Relaxed point defects in SmBi3O6 (Ia-3)

Each is one defect in a periodic cell, named by the atoms that it adds and removes. Nearby atoms may have rearranged, and its site needn't be the most stable one. Unless it was free, the lattice is the bulk crystal's, which may come from another functional.

Bi in place of one O atom (Bi25O47Sm8, charge -2, atomic moments summing to 0.7 μB), loosely relaxed in r2SCAN:
80
Lattice="0 0 -11.0564 0 11.0564 0 11.0564 0 0" pbc="T T T"
Bi 8.559 0.295 -11.001
Bi 5.452 2.869 -10.871
Bi 8.12 5.643 -10.911
Bi 10.978 8.275 -10.711
O 3.843 1.548 -10.277
O 1.082 4.028 -9.912
O 1.569 6.915 -9.879
O 3.946 8.948 -9.811
O 9.087 9.699 -9.719
O 7.164 1.1 -9.625
O 3.939 4.654 -9.61
O 6.414 6.88 -9.572
O 9.457 6.545 -9.517
O 10.004 1.46 -9.398
O 7.492 4.241 -9.426
O 1.248 9.927 -9.252
Bi 5.589 10.573 -9.032
Sm 2.553 2.839 -8.68
Bi 0.245 5.462 -8.345
Sm 8.108 8.108 -8.32
Sm 2.591 8.243 -8.205
Sm 8.29 2.617 -8.081
Bi 5.676 5.378 -8.141
Bi 10.79 11.047 -8.087
O 1.29 1.387 -7.504
O 9.961 3.999 -7.373
O 6.53 9.485 -7.44
Bi 5.139 1.855 -7.291
O 4.086 6.708 -7.16
O 1.877 4.362 -7.087
O 0.933 7.203 -6.829
O 6.959 6.716 -6.737
O 9.434 8.846 -6.712
O 3.565 9.429 -6.478
O 9.555 1.394 -6.337
O 7.245 3.76 -6.279
Bi 5.406 8.266 -5.86
Bi 0.087 2.801 -5.836
Bi 8.486 5.369 -5.619
Bi 2.859 0.249 -5.502
Bi 2.685 5.777 -5.529
Bi 8.087 10.853 -5.511
Bi 10.966 8.469 -5.33
Bi 5.609 2.891 -4.737
O 3.535 4.087 -4.437
O 9.953 4.001 -4.28
O 9.675 7.156 -4.262
O 1.136 1.491 -4.17
O 6.661 9.527 -4.183
O 7.334 1.312 -4.104
O 4.385 7.05 -4.076
O 9.492 10.118 -4.071
O 4.192 1.185 -3.885
O 2.172 9.944 -3.943
O 7.445 5.103 -3.72
O 1.405 6.651 -3.559
Bi 0.333 0.029 -2.821
Sm 2.718 2.695 -2.783
Sm 8.344 2.964 -2.821
Bi 5.411 5.678 -2.755
Bi 10.713 5.687 -2.765
Sm 8.318 8.444 -2.8
Sm 2.845 8.25 -2.693
Bi 5.931 0.05 -2.631
O 9.979 1.62 -2.184
O 1.084 4.027 -1.86
O 6.689 7.161 -1.943
O 4.258 9.79 -1.512
O 1.678 1.109 -1.368
O 6.671 1.954 -1.434
O 4.102 3.729 -1.304
O 9.832 7.42 -1.345
O 7.422 9.95 -1.291
O 4.073 6.865 -1.125
O 1.374 9.075 -1.12
O 9.275 4.047 -0.909
Bi 11.02 2.738 -0.49
Bi 5.55 8.294 -0.242
Bi 2.669 5.353 -0.137
Bi 2.699 10.597 -0.007

Bi in place of one Sm atom (Bi25O48Sm7, charge +2), relaxed in r2SCAN:
80
Lattice="0 0 -11.0564 0 11.0564 0 11.0564 0 0" pbc="T T T"
Bi 8.283 0.302 -11.05
Bi 0.007 8.278 -10.755
Bi 5.561 2.731 -10.739
O 7.212 4.117 -9.935
O 1.721 6.878 -9.909
O 9.37 9.741 -9.842
O 3.625 1.405 -9.735
O 9.883 1.707 -9.698
O 1.325 3.618 -9.651
O 6.723 7.249 -9.707
O 4.411 9.368 -9.646
O 6.887 1.143 -9.343
O 9.729 6.717 -9.319
O 1.363 9.884 -9.35
O 4.119 4.206 -9.147
Bi 2.763 2.759 -8.293
Sm 8.294 2.764 -8.293
Bi 0.322 5.558 -8.325
Sm 2.763 8.293 -8.293
Sm 8.293 8.295 -8.296
Bi 5.208 11.021 -8.267
Bi 10.745 11.038 -8.345
Bi 5.838 5.541 -8.246
O 1.405 1.321 -7.435
O 9.711 4.374 -7.25
O 6.856 9.862 -7.266
O 4.166 6.7 -7.24
O 4.207 1.904 -6.937
O 6.694 3.819 -6.897
O 1.12 7.21 -6.941
O 9.875 9.335 -6.887
O 1.904 4.114 -6.849
O 9.372 1.408 -6.653
O 7.214 6.847 -6.744
O 3.812 9.71 -6.687
Bi 11.03 2.791 -5.854
Bi 5.528 8.301 -5.834
Bi 2.736 0.317 -5.502
Bi 8.306 5.226 -5.533
Bi 2.815 5.835 -5.516
Bi 8.293 10.772 -5.511
Bi 5.543 2.812 -5.22
Bi 11.039 8.288 -5.247
O 3.821 4.16 -4.361
O 9.335 6.912 -4.383
O 7.253 1.353 -4.342
O 1.738 9.72 -4.345
O 1.15 1.715 -4.178
O 9.87 3.796 -4.199
O 4.317 7.206 -4.211
O 6.674 9.339 -4.144
O 4.116 1.114 -3.846
O 6.847 4.312 -3.85
O 1.357 6.712 -3.814
O 9.672 9.912 -3.813
Bi 0.305 0.002 -2.78
Sm 2.767 2.762 -2.766
Sm 8.291 2.765 -2.764
Bi 5.225 5.523 -2.754
Bi 10.773 5.541 -2.767
Sm 2.765 8.291 -2.766
Sm 8.292 8.294 -2.762
Bi 5.813 11.035 -2.766
O 9.748 1.221 -1.695
O 1.411 4.402 -1.69
O 6.913 6.672 -1.718
O 4.174 9.868 -1.724
O 9.909 7.245 -1.384
O 6.719 1.738 -1.331
O 4.377 3.804 -1.346
O 1.222 9.366 -1.316
O 1.712 1.361 -1.173
O 9.34 4.173 -1.191
O 3.791 6.849 -1.2
O 7.239 9.668 -1.139
Bi 11.043 2.71 -0.314
Bi 5.551 8.289 -0.286
Bi 2.794 5.204 -0.037
Bi 8.294 5.811 -0.019
Bi 2.715 10.744 -0.017

Bi in place of one Sm atom (Bi25O48Sm7, charge +1, atomic moments summing to 0.9 μB), relaxed in r2SCAN:
80
Lattice="0 0 -11.0564 0 11.0564 0 11.0564 0 0" pbc="T T T"
Bi 5.551 2.749 -10.754
Bi 0.002 8.282 -10.757
O 7.24 4.146 -9.908
O 1.726 6.88 -9.899
O 9.345 9.708 -9.877
O 3.734 1.38 -9.847
O 9.887 1.717 -9.701
O 1.214 3.731 -9.676
O 6.704 7.255 -9.7
O 4.383 9.343 -9.677
O 6.887 1.155 -9.338
O 4.147 4.317 -9.259
O 9.706 6.699 -9.325
O 1.361 9.887 -9.341
Bi 2.764 2.762 -8.295
Sm 8.295 2.764 -8.292
Bi 0.308 5.547 -8.308
Bi 5.837 5.54 -8.267
Sm 2.763 8.293 -8.293
Sm 8.292 8.293 -8.293
Bi 5.223 11.03 -8.284
Bi 10.748 11.04 -8.324
O 1.382 1.209 -7.325
O 9.709 4.363 -7.256
O 4.17 6.697 -7.251
O 6.878 9.879 -7.26
O 4.314 1.793 -6.912
O 6.693 3.807 -6.892
O 1.151 7.238 -6.909
O 9.891 9.327 -6.893
O 9.344 1.375 -6.684
O 1.793 4.14 -6.737
O 7.239 6.877 -6.705
O 3.806 9.706 -6.697
Bi 11.036 2.773 -5.837
Bi 5.531 8.298 -5.832
Bi 2.752 0.303 -5.509
Bi 8.304 5.226 -5.528
Bi 2.793 5.833 -5.518
Bi 8.298 10.763 -5.522
Bi 5.542 2.788 -5.223
Bi 11.051 8.284 -5.24
O 7.26 1.358 -4.359
O 3.811 4.162 -4.366
O 9.329 6.899 -4.372
O 1.73 9.7 -4.358
O 1.161 1.72 -4.177
O 9.884 3.8 -4.179
O 4.351 7.233 -4.182
O 6.684 9.331 -4.157
O 4.148 1.145 -3.818
O 6.877 4.347 -3.826
O 1.363 6.696 -3.805
O 9.684 9.902 -3.804
Bi 0.303 -0.001 -2.775
Sm 2.766 2.763 -2.764
Sm 8.29 2.765 -2.765
Bi 5.227 5.527 -2.759
Bi 10.766 5.533 -2.764
Sm 2.766 8.291 -2.765
Sm 8.292 8.294 -2.763
Bi 5.82 11.046 -2.771
O 9.715 1.186 -1.718
O 1.382 4.377 -1.716
O 6.901 6.682 -1.728
O 4.169 9.884 -1.731
O 6.703 1.73 -1.352
O 4.367 3.801 -1.352
O 9.901 7.252 -1.373
O 1.183 9.341 -1.347
O 1.72 1.358 -1.167
O 9.332 4.167 -1.175
O 3.799 6.872 -1.183
O 7.249 9.68 -1.15
Bi 11.045 2.734 -0.311
Bi 5.54 8.294 -0.293
Bi 8.287 0.299 0
Bi 2.779 5.219 -0.026
Bi 8.29 5.818 -0.009
Bi 2.739 10.746 -0.016
